Relaxed structures from a DFT study of a vacancy of O next to a vacancy of Ti in SrTiO3 (I4/mcm); on the O site with 2 Ti at 1.96 Å and 4 Sr at 2.67 to 2.85 Å

They can include metastable forms, forms that only their symmetry keeps from distorting, and reference structures, such as a clean host or a free molecule. Many lattices were held, and may come from another functional. Learned potentials proposed many of the starting structures, and made any amorphous part.

A supercell with the defect (77 O, 26 Sr and 25 Ti atoms, charge -2), relaxed in r2SCAN:
128
Lattice="11.0356 -5.5178 0 8.2767 8.2767 3.913 -2.7588 2.759 11.7386" pbc="T T T"
O 8.529 -2.974 1.897
Sr 2.559 0.052 1.852
Sr 11.085 -2.785 1.989
O 5.369 0.009 1.961
O 10.951 0.003 1.964
Sr 8.293 0.066 2.011
O 2.887 2.741 1.982
Sr 5.518 2.802 1.979
O 6.9 -1.421 3.731
O 6.936 4.136 3.814
O 12.537 4.107 3.82
Ti 8.293 -2.78 3.947
O 9.655 -1.389 3.928
O 12.423 -1.41 3.856
Ti 5.498 0.004 3.876
Ti 11.038 0 3.914
O 1.416 1.342 3.913
O 6.903 1.354 3.861
O 12.403 1.378 3.861
Ti 13.822 2.746 3.914
Ti 2.787 2.761 3.915
Ti 8.294 2.792 3.913
Ti 11.046 5.542 3.904
Ti 5.54 5.575 3.922
O 6.736 6.899 3.886
O 4.146 -1.408 4.007
O 4.147 1.349 4.017
O 9.653 1.341 4.041
O 15.379 4.022 3.953
O 4.144 4.059 4.035
O 9.711 4.076 4.024
O 9.802 6.824 4.003
O 9.683 -4.129 4.145
O 15.093 1.267 4.063
Sr 8.272 5.713 5.745
O 8.158 -2.709 5.809
Sr 11.047 -2.776 5.888
O 11.159 -0.058 5.866
Sr 2.769 -0.008 5.857
O 5.605 -0.02 5.871
Sr 8.273 -0.014 5.851
Sr 13.798 -0.033 5.883
O 2.668 2.723 5.93
Sr 11.051 2.747 5.868
Sr 16.58 2.695 5.888
Sr 5.521 2.756 5.866
O 8.153 2.77 5.89
O 13.723 2.787 5.874
O 5.656 5.445 5.919
O 11.198 5.432 5.904
Sr 13.765 5.505 5.898
O 8.112 8.35 6.021
O 9.754 -1.457 7.745
O 9.606 1.301 7.719
O 15.147 1.301 7.737
O 9.643 6.832 7.734
O 6.975 -1.295 7.796
Ti 5.548 -0.015 7.806
Ti 11.032 -0.015 7.821
O 4.086 1.264 7.836
O 12.388 1.406 7.841
Ti 8.281 2.778 7.804
Ti 13.797 2.754 7.827
O 4.209 4.045 7.796
O 9.72 4.058 7.803
O 15.219 4.084 7.755
Ti 5.531 5.509 7.832
Ti 11.035 5.528 7.805
Ti 8.258 8.302 7.797
Ti 8.252 -2.76 7.872
O 6.834 1.427 7.901
Ti 2.74 2.749 7.854
O 1.459 4.178 7.945
O 1.312 1.438 7.983
O 12.47 4.138 7.958
O 6.954 4.158 7.981
O 6.859 6.896 7.978
O 8.264 -2.692 9.66
Sr 8.308 -0.034 9.74
Sr 5.529 2.788 9.744
Sr 2.753 0.005 9.769
O 10.96 0.064 9.761
O 2.928 2.732 9.833
O 8.389 2.688 9.803
O 13.932 2.678 9.777
Sr 11.042 2.755 9.762
Sr 2.747 5.514 9.772
O 5.382 5.5 9.831
Sr 8.296 5.526 9.767
O 10.937 5.534 9.806
Sr 13.803 5.505 9.783
Sr 5.514 8.27 9.81
O 5.589 -0.13 9.856
Sr -0.2 2.772 9.886
O 8.446 8.216 9.872
O 1.283 4.043 11.631
O 12.341 4.023 11.632
Ti 10.95 0.022 11.737
O 7.094 1.108 11.712
O 1.501 1.293 11.685
O 12.592 1.269 11.68
Ti 13.773 2.728 11.74
Ti 2.677 2.834 11.737
Ti 8.29 2.772 11.733
O 6.786 3.953 11.667
O 15.096 4.199 11.741
Ti 11.044 5.525 11.737
O 7.029 6.738 11.686
O 12.518 6.791 11.712
Ti 8.281 8.272 11.739
O 6.828 9.554 11.672
O 9.603 -1.142 11.785
Ti 5.457 0.108 11.778
O 9.834 1.56 11.841
O 9.542 4.241 11.802
Ti 5.517 5.544 11.761
O 4.248 1.411 11.881
O 4.05 4.204 11.874
O 4.285 6.982 11.899
O 9.786 6.963 11.888
Sr 11.047 2.776 13.729
O 13.666 2.764 13.7
O 5.674 5.446 13.729
O 11.195 5.423 13.705
Sr 8.302 5.545 13.715
Sr 13.844 5.477 13.683
O 8.181 8.22 13.718
Sr 5.505 8.479 13.819
